Relaxed structures from a DFT study of these cases:
- a Si dangling bond (backed by three Si, a model of the Pb1 centre) with added OH near the interface of SiO2 on Si(001)
- a Si dangling bond (backed by three Si, a model of the Pb1 centre) near the interface of SiO2 on Si(001)

They can include metastable forms and reference structures, such as a clean host or a free molecule. Learned potentials proposed many of the starting structures, and made any amorphous part.

A periodic cell (H6O87Si166), relaxed in r2SCAN:
259
Lattice="12.1738 0 0 0 12.1738 0 -0.3008 0.1299 29.8115" pbc="T T T"
O 0.963 8.321 0.014
O 5.981 6.069 0.103
Si 9.363 11.254 0.114
O 3.823 1.386 0.221
Si 2.464 8.94 0.399
Si 2.273 0.92 0.54
O 10.411 10.082 0.479
Si 4.493 5.552 0.641
Si 11.727 7.673 0.644
Si 7.082 10.597 0.623
Si 5.303 1.911 0.707
Si 11.919 3.908 0.733
Si 7.465 6.621 0.677
Si 9.571 3.282 0.89
O 9.893 0.299 1.023
Si 2.335 10.977 1.675
Si 3.525 7.339 1.825
Si 1.126 2.431 1.95
Si 7.2 8.604 1.922
Si 10.907 9.433 1.926
Si 6.125 0.09 1.965
Si 8.421 4.964 2.033
Si 12.107 5.864 1.991
Si 4.832 3.734 2.069
Si 9.673 1.397 2.223
Si 5.332 8.009 3.241
Si 0.522 10.418 3.159
Si 4.175 11.561 3.158
Si 2.928 3.14 3.316
Si 1.772 6.64 3.262
Si 9.038 9.102 3.329
Si 6.651 4.285 3.412
Si 10.251 5.553 3.39
Si 7.824 0.697 3.455
Si 11.591 1.786 3.453
Si 1.129 8.55 4.543
Si 3.547 1.221 4.569
Si 5.997 6.18 4.644
Si 4.756 9.801 4.634
Si 10.881 3.68 4.7
Si 2.371 4.916 4.725
Si 8.45 10.963 4.681
Si -0.041 12.109 4.723
Si 7.213 2.49 4.8
Si 9.652 7.347 4.757
Si 1.782 0.61 6.024
Si 5.336 1.835 6.026
Si 4.207 5.528 6.043
Si 11.524 7.973 6.018
Si 2.933 9.155 5.977
Si 6.598 10.369 6.017
Si 9.072 3.076 6.089
Si 0.527 4.307 6.051
Si 7.804 6.737 6.062
Si 10.271 11.557 6.054
Si 9.675 1.229 7.405
Si 1.145 2.456 7.375
Si 4.78 3.677 7.387
Si 8.434 4.907 7.42
Si -0.07 6.138 7.394
Si 3.57 7.353 7.383
Si 7.209 8.56 7.414
Si 10.885 9.755 7.424
Si 2.361 10.965 7.385
Si 5.99 12.196 7.384
Si 7.827 0.638 8.739
Si 2.96 3.078 8.745
Si 11.498 1.858 8.751
Si 6.604 4.273 8.764
Si 10.275 5.525 8.755
Si 1.756 6.727 8.752
Si 5.392 7.939 8.772
Si 9.047 9.145 8.777
Si 0.535 10.393 8.764
Si 4.176 11.573 8.753
Si -0.071 0.052 10.124
Si 3.565 1.245 10.098
Si 7.236 2.459 10.119
Si 10.9 3.694 10.113
Si 2.375 4.899 10.117
Si 5.989 6.094 10.138
Si 9.641 7.306 10.143
Si 1.127 8.548 10.1
Si 4.788 9.765 10.123
Si 8.438 10.997 10.107
Si 1.749 0.66 11.489
Si 5.395 1.844 11.452
Si 9.065 3.103 11.473
Si 0.57 4.277 11.479
Si 4.172 5.495 11.526
Si 7.818 6.679 11.515
Si 11.482 7.926 11.466
Si 2.952 9.137 11.451
Si 6.613 10.395 11.469
Si 10.262 11.625 11.463
Si 9.683 1.297 12.829
Si -0.03 6.101 12.819
Si 7.191 8.548 12.797
Si 10.835 9.767 12.778
Si 2.336 10.96 12.778
Si 5.998 12.222 12.836
Si 1.189 2.483 12.899
Si 4.81 3.636 12.856
Si 8.448 4.864 12.926
Si 3.535 7.347 12.863
Si 8.993 9.195 14.13
Si 0.503 10.324 14.101
Si 4.144 11.55 14.142
Si 7.832 0.746 14.169
Si 11.499 1.901 14.22
Si 10.359 5.51 14.195
Si 5.376 7.978 14.177
Si 3.054 3.009 14.294
Si 6.582 4.223 14.287
Si 1.74 6.696 14.261
Si 9.726 7.4 15.448
Si 8.372 11.064 15.447
Si -0.096 12.153 15.431
Si 5.98 6.161 15.5
Si 3.595 1.1 15.639
Si 10.928 3.711 15.646
Si 2.51 4.889 15.61
Si 1.054 8.545 15.571
Si 4.777 9.781 15.564
Si 7.156 2.391 15.757
Si 7.948 6.587 16.661
Si 10.283 11.439 16.734
Si 1.779 0.104 16.821
Si 2.833 9.353 16.834
Si 6.446 10.926 16.792
Si 8.896 3.551 16.899
Si 0.688 4.323 16.935
Si 11.255 8.463 16.902
Si 5.545 1.048 17.009
Si 4.31 5.571 17.028
O 8.297 5.061 17.147
O 10.735 9.958 17.272
O 2.325 10.822 17.34
O 0.408 5.785 17.601
H 4.8 4.347 17.733
H 10.037 0.153 17.902
O 7.848 7.621 17.919
O 1.269 0.769 18.218
O 1.045 3.357 18.207
O 3.07 8.423 18.18
O 6.892 10.158 18.19
O 9.242 3.101 18.439
O 11.356 7.846 18.413
Si 4.145 7.298 18.666
Si 11.723 6.343 18.848
Si 7.032 8.672 18.825
O 10.382 5.468 18.992
O 5.539 8.074 18.978
Si 1.593 2.1 19.058
Si 4.616 1.353 19.209
O 3.205 2.197 19.246
Si 9.681 4.15 19.605
O 4.337 12.026 19.807
O 3.718 6.711 20.144
O 5.628 2.143 20.202
O 0.437 6.317 20.178
O 7.841 8.803 20.215
O 8.411 4.643 20.446
O 0.802 1.987 20.468
O 10.774 3.422 20.509
H 2.142 11.012 20.589
O 6.073 5.711 20.803
O 10.602 0.871 21.124
O 8.012 1.469 21.066
H 2.413 7.953 21.111
O 8.73 11.14 21.11
Si 3.474 11.392 21.051
Si 11.546 2.197 21.191
Si 4.71 6.351 21.398
Si 6.566 2.028 21.514
Si 7.277 4.923 21.535
Si 8.135 9.696 21.531
Si 9.122 0.436 21.632
Si 0.55 6.914 21.671
O 4.221 10.094 21.667
O 1.732 8.006 21.79
O 6.746 3.512 22.133
O 11.328 7.622 22.058
O 3.364 0.346 22.211
O 5.079 7.699 22.2
O 4.007 5.242 22.336
O 6.737 9.825 22.321
O 9.214 9.033 22.515
O 5.882 1.066 22.636
O 0.781 5.638 22.64
Si 5.248 9.26 22.581
O 11.772 2.636 22.732
O 7.781 5.842 22.773
O 9.039 0.521 23.249
Si 4.357 1.129 23.211
O 3.92 2.679 23.171
O 9.972 4.567 23.21
Si 10.404 8.227 23.222
Si 3.885 4.224 23.59
Si 10.996 3.499 23.862
Si 8.959 5.648 23.867
O 9.743 7.037 24.113
Si 1.079 5.281 24.18
O 11.305 9.143 24.216
O 4.988 9.432 24.18
O 2.462 4.479 24.299
O 11.315 0.236 24.447
Si 9.857 0.917 24.576
O 4.269 0.448 24.686
O -0.09 4.303 24.747
O 5.054 4.507 24.683
O 10.086 2.506 24.755
O 1.139 6.651 25.019
O 1.716 12.001 24.95
O 4.819 7.05 25.12
O 8.393 5.106 25.271
Si 5.443 8.505 25.433
O 7.074 8.501 25.579
Si 0.239 12.163 25.594
Si 11.203 9.38 25.824
Si 3.103 12.275 25.758
O 9.072 0.392 25.866
Si 4.956 5.62 25.857
O 9.606 9.437 26.085
O -0.225 10.755 26.288
Si 1.137 7.373 26.463
O 2.289 8.511 26.459
O 0.328 1.321 26.555
O 11.886 8.141 26.629
Si 8.097 9.243 26.6
O 2.924 1.394 26.727
Si 7.752 5.067 26.747
O 6.29 5.753 26.748
O 3.316 10.999 26.721
O 3.685 5.259 26.765
O 4.836 8.982 26.863
O 7.463 10.728 26.851
O 7.449 3.548 27.185
Si 3.33 9.472 27.244
Si 8.303 12.088 27.179
Si 1.571 1.929 27.452
O 1.761 3.551 27.606
O 1.396 6.213 27.584
O 7.291 1.03 27.732
Si 2.485 5.009 27.809
O 8.74 5.856 27.766
O 8.179 8.448 28
H 6.142 10.468 28.263
Si 7.292 2.504 28.4
O 9.346 11.733 28.359
Si 8.743 7.137 28.794
O 2.983 9.345 28.817
O 1.283 1.214 28.879
H -0.152 4.281 29.137
O 5.768 10.611 29.142
O 5.905 2.583 29.244
O 8.573 2.784 29.34
O 3.166 5.153 29.274
O 10.269 7.415 29.325

A periodic cell (H6O87Si166), relaxed in HSE06:
259
Lattice="12.1738 0 0 0 12.1738 0 -0.3008 0.1299 29.8115" pbc="T T T"
O 0.957 8.329 0.047
O 5.982 6.083 0.134
Si 9.366 11.269 0.139
O 3.825 1.382 0.263
Si 2.456 8.95 0.415
O 10.419 10.111 0.516
Si 2.274 0.925 0.57
Si 5.306 1.911 0.732
Si 4.491 5.563 0.652
Si 7.464 6.632 0.702
Si 11.719 7.684 0.669
Si 7.09 10.604 0.654
Si 11.913 3.915 0.772
Si 9.567 3.298 0.928
O 9.875 0.326 1.038
Si 2.333 10.982 1.701
Si 3.521 7.347 1.838
Si 7.2 8.611 1.949
Si 6.123 0.093 1.992
Si 1.123 2.437 1.976
Si 12.101 5.876 2.016
Si 10.907 9.444 1.953
Si 4.828 3.743 2.079
Si 8.418 4.979 2.063
Si 9.665 1.408 2.248
Si 0.524 10.421 3.183
Si 4.173 11.564 3.177
Si 2.928 3.148 3.331
Si 1.771 6.648 3.277
Si 5.327 8.016 3.256
Si 6.644 4.293 3.428
Si 10.249 5.564 3.413
Si 9.036 9.108 3.351
Si 7.82 0.702 3.479
Si 11.589 1.788 3.471
Si 3.544 1.228 4.58
Si 1.129 8.554 4.559
Si 4.752 9.806 4.649
Si 10.878 3.685 4.711
Si 2.368 4.923 4.737
Si 5.991 6.187 4.655
Si 8.447 10.968 4.699
Si -0.046 12.112 4.74
Si 7.206 2.498 4.815
Si 9.649 7.355 4.778
Si 1.78 0.617 6.032
Si 5.33 1.84 6.034
Si 11.523 7.979 6.031
Si 2.93 9.16 5.989
Si 6.594 10.373 6.028
Si 9.068 3.083 6.097
Si 0.523 4.312 6.058
Si 4.204 5.535 6.052
Si 7.798 6.743 6.072
Si 10.267 11.561 6.067
Si 9.669 1.236 7.409
Si 1.141 2.461 7.378
Si 4.775 3.682 7.391
Si 8.429 4.913 7.425
Si -0.074 6.142 7.398
Si 3.566 7.358 7.39
Si 7.204 8.565 7.421
Si 10.881 9.76 7.432
Si 2.357 10.971 7.391
Si 5.985 12.201 7.389
Si 7.822 0.643 8.739
Si 2.955 3.083 8.745
Si 11.493 1.864 8.75
Si 6.599 4.277 8.763
Si 10.271 5.529 8.755
Si 1.751 6.73 8.754
Si 5.387 7.943 8.775
Si 9.042 9.148 8.779
Si 0.531 10.4 8.766
Si 4.171 11.578 8.754
Si -0.077 0.06 10.12
Si 3.559 1.25 10.094
Si 7.231 2.463 10.116
Si 10.895 3.699 10.109
Si 2.369 4.902 10.114
Si 5.985 6.096 10.135
Si 9.635 7.309 10.139
Si 1.121 8.553 10.095
Si 4.783 9.771 10.119
Si 8.434 11.002 10.102
Si 5.389 1.849 11.444
Si 2.946 9.141 11.441
Si 1.743 0.666 11.482
Si 9.06 3.107 11.465
Si 0.565 4.279 11.472
Si 4.167 5.497 11.518
Si 7.813 6.679 11.507
Si 11.477 7.93 11.457
Si 6.608 10.401 11.46
Si 10.256 11.632 11.455
Si 9.677 1.302 12.819
Si 4.802 3.64 12.845
Si -0.037 6.104 12.804
Si 3.528 7.349 12.848
Si 7.185 8.552 12.78
Si 10.83 9.772 12.763
Si 2.328 10.964 12.762
Si 5.994 12.228 12.824
Si 1.183 2.487 12.89
Si 8.441 4.865 12.916
Si 8.986 9.203 14.107
Si 0.498 10.326 14.083
Si 4.137 11.557 14.119
Si 7.825 0.752 14.156
Si 11.493 1.903 14.207
Si 10.353 5.511 14.177
Si 1.734 6.698 14.241
Si 5.37 7.981 14.154
Si 3.047 3.014 14.283
Si 6.573 4.224 14.274
Si 9.718 7.405 15.417
Si 8.368 11.069 15.426
Si -0.102 12.153 15.411
Si 5.972 6.166 15.476
Si 1.051 8.546 15.549
Si 4.771 9.787 15.532
Si 3.587 1.099 15.617
Si 10.92 3.714 15.629
Si 2.5 4.896 15.594
Si 7.142 2.392 15.744
Si 7.941 6.596 16.631
Si 10.28 11.432 16.712
Si 1.775 0.098 16.797
Si 2.834 9.353 16.806
Si 6.436 10.929 16.758
Si 8.883 3.56 16.877
Si 0.682 4.319 16.92
Si 11.249 8.457 16.87
Si 5.53 1.041 16.991
Si 4.305 5.573 17.002
O 8.29 5.071 17.107
O 10.735 9.951 17.237
O 2.325 10.819 17.307
O 0.399 5.768 17.603
H 4.794 4.347 17.7
H 10.036 0.137 17.886
O 7.846 7.634 17.885
O 3.083 8.419 18.143
O 1.27 0.759 18.195
O 1.052 3.337 18.17
O 6.874 10.158 18.153
O 9.214 3.114 18.418
O 11.342 7.836 18.376
Si 4.151 7.297 18.641
Si 11.703 6.341 18.833
Si 7.029 8.679 18.794
Si 1.588 2.088 19.035
O 10.366 5.466 18.98
O 5.545 8.066 18.951
Si 4.602 1.33 19.202
O 3.198 2.184 19.233
Si 9.664 4.15 19.588
O 4.308 12.016 19.813
O 3.727 6.713 20.121
O 5.628 2.106 20.187
O 0.401 6.329 20.171
O 7.839 8.824 20.18
O 0.784 1.979 20.437
O 8.409 4.642 20.447
O 10.757 3.405 20.475
H 2.122 11.007 20.622
O 6.082 5.727 20.803
O 10.59 0.866 21.123
O 8 1.455 21.089
H 2.403 7.943 21.073
O 8.725 11.138 21.122
Si 3.457 11.392 21.07
Si 11.533 2.192 21.168
Si 4.708 6.354 21.381
Si 6.55 2.016 21.51
Si 7.271 4.918 21.531
Si 8.124 9.691 21.513
Si 9.118 0.43 21.646
Si 0.534 6.942 21.653
O 1.71 8.039 21.732
O 4.21 10.103 21.69
O 6.723 3.507 22.104
O 11.322 7.648 22.058
O 3.354 0.351 22.224
O 5.05 7.698 22.197
O 4.009 5.233 22.305
O 6.724 9.806 22.297
O 9.192 9.019 22.497
O 5.863 1.075 22.645
O 0.786 5.678 22.629
Si 5.239 9.253 22.583
O 11.762 2.644 22.703
O 7.769 5.811 22.786
Si 4.342 1.138 23.222
O 3.905 2.686 23.178
O 9.969 4.567 23.213
Si 10.383 8.231 23.216
O 9.052 0.514 23.263
Si 3.882 4.236 23.572
Si 11.002 3.5 23.844
Si 8.954 5.639 23.872
O 9.726 7.035 24.095
Si 1.08 5.301 24.161
O 11.268 9.148 24.221
O 5.002 9.422 24.184
O 2.464 4.509 24.274
O 11.32 0.246 24.471
Si 9.864 0.922 24.587
O 4.254 0.463 24.698
O 10.1 2.51 24.745
O -0.078 4.307 24.715
O 5.048 4.526 24.662
O 1.137 6.657 25.018
O 1.71 12.008 24.971
O 4.816 7.057 25.149
O 8.41 5.108 25.288
Si 5.438 8.512 25.453
O 7.065 8.52 25.617
Si 0.238 12.161 25.618
Si 11.192 9.376 25.829
Si 3.095 12.283 25.774
O 9.08 0.409 25.884
Si 4.954 5.615 25.855
O 9.601 9.431 26.112
O -0.231 10.747 26.29
Si 1.136 7.372 26.462
O 2.279 8.515 26.475
O 0.331 1.306 26.593
O 11.884 8.136 26.622
Si 8.095 9.256 26.631
O 6.29 5.737 26.739
O 3.303 11.005 26.732
O 2.921 1.394 26.75
Si 7.758 5.072 26.759
O 3.692 5.229 26.764
O 4.818 8.996 26.871
O 7.477 10.747 26.878
O 7.46 3.559 27.214
Si 8.32 12.104 27.2
Si 3.315 9.48 27.258
Si 1.572 1.927 27.479
O 1.762 3.549 27.631
O 1.407 6.207 27.573
O 7.314 1.049 27.755
Si 2.494 5.006 27.813
O 8.727 5.877 27.78
O 8.176 8.463 28.03
H 6.163 10.508 28.294
Si 7.3 2.517 28.429
O 9.352 11.743 28.384
Si 8.737 7.148 28.815
O 2.965 9.359 28.829
O 1.291 1.222 28.91
H -0.164 4.282 29.174
O 5.784 10.61 29.173
O 5.911 2.573 29.27
O 3.176 5.175 29.273
O 8.568 2.815 29.376
O 10.259 7.424 29.355
